Crystal record: Ta3SnSi (Cmmm)

This crystal was built from Zr3GeSi (Cmmm; itself a constructed crystal) by replacing Ge by Sn, then replacing Zr by Ta.

How was it computed?
Structure relaxed by PBEsol in the program GPAW. Also run on that structure: the hybrid HSE06 (VASP). Relaxed separately: the machine-learned potential PET-OMat-S and r2SCAN (VASP).

Computing times, on virtual CPUs of a shared Intel Xeon server
Method | k-points | One run
PBEsol (GPAW) | 4×4×8 | 1.9 min on 4 CPUs
r2SCAN (VASP) | 4×4×8 | not given
TM (VASP) | 4×4×8 | not given
HSE06 (VASP) | 4×4×8 | not given
PET-OMat-S | n/a | under 1 s on 1 CPU
One run is the wall time to compute the 10-atom cell from scratch, at fixed geometry with those k-points, plus any analysis of its bands, orbitals and charges, which differs between methods. HSE06 (VASP) takes its exact exchange from every second k-point along each axis.

HSE06 tends to make a metal's bands too wide and its moments too large, so a GGA is often nearer to measurement. The density of states is a broadened average over interpolated bands, and can be 20% or more from the value at the Fermi level itself.

Where are the atoms?
data_Ta3SnSi
_symmetry_space_group_name_H-M 'Cmmm'
_symmetry_Int_Tables_number 65
_cell_length_a 9.857
_cell_length_b 9.992
_cell_length_c 3.522
_cell_angle_alpha 90
_cell_angle_beta 90
_cell_angle_gamma 90
loop_
_atom_site_label
_atom_site_fract_x
_atom_site_fract_y
_atom_site_fract_z
Si1 0 0.3741 0
Sn1 0.1366 0 0
Ta1 0.25 0.25 0
Ta2 0 0.1926 0.5
Ta3 0.3522 0 0.5

What is known of its stability?
At 0 K, PET-OMat-S finds no imaginary vibration in a supercell of 20 atoms.

What does the calculation predict?
Method | Formation energy (eV/atom) | Volume per atom (Å³) | Bulk modulus (GPa) | Density of states at E_F (states/eV per atom)
PBEsol | −0.199 | 17.34 | n/a | 0.58
HSE06 | n/a | n/a | n/a | 0.37
PET-OMat-S | −0.156 | 17.85 | 172 | n/a
r2SCAN | −0.156 | 17.60 | n/a | 0.51

It has no band gap in PBEsol, and the states at the Fermi level are mainly Ta d. It has none in HSE06 either. With 6×6×11 k-points in place of 4×4×8, PBEsol gives a density of states at E_F of 0.50 states/eV per atom.